Relaxed surfaces of Hf10C8AuS3 (C2/m)

Miller indices refer to the conventional cell with roughly a = 11.6 Å, b = 6.7 Å, c = 16.9 Å, beta = 96.5°. A slab's termination, or an adsorbate's site, needn't be the most stable one. Unless it was free, the lattice is the bulk crystal's, which may come from another functional.

A (001) slab (2 Au, 16 C, 20 Hf and 6 S atoms), relaxed in r2SCAN:
44
Lattice="6.6728 0 0 -3.3364 5.7777 0 0 0 29.6567" pbc="T T F"
Au 0 1.926 7.615
S 3.336 1.917 7.925
S -1.66 4.82 7.925
S 1.66 4.82 7.925
Hf 3.336 3.851 9.542
Hf 1.695 0.947 9.564
Hf 4.978 0.947 9.564
Hf 0 3.883 9.564
C 0 0.004 10.804
C 3.336 0 10.798
C -1.665 2.887 10.804
C 1.665 2.887 10.804
Hf 0 1.926 12.183
Hf 3.336 1.932 12.206
Hf -1.673 4.812 12.206
Hf 1.673 4.812 12.206
C 1.669 0.962 13.49
C 5.004 0.962 13.49
C 0 3.853 13.49
C 3.336 3.852 13.487
Hf 0 0 14.828
Hf 3.336 0 14.828
Hf -1.668 2.889 14.828
Hf 1.668 2.889 14.828
C 0 1.926 16.17
C 3.336 1.925 16.167
C -1.667 4.815 16.167
C 1.667 4.815 16.167
Hf 1.663 0.966 17.451
Hf 5.01 0.966 17.451
Hf 0 3.846 17.451
Hf 3.336 3.852 17.474
C 3.336 0 18.859
C 1.672 2.891 18.853
C 5.001 2.891 18.853
C 3.336 5.773 18.853
Hf 0 1.926 20.115
Hf 3.336 1.895 20.092
Hf -1.641 4.831 20.093
Hf 1.641 4.831 20.093
S 1.676 0.958 21.732
S 4.996 0.958 21.732
S 0 3.861 21.732
Au 3.336 3.852 22.042
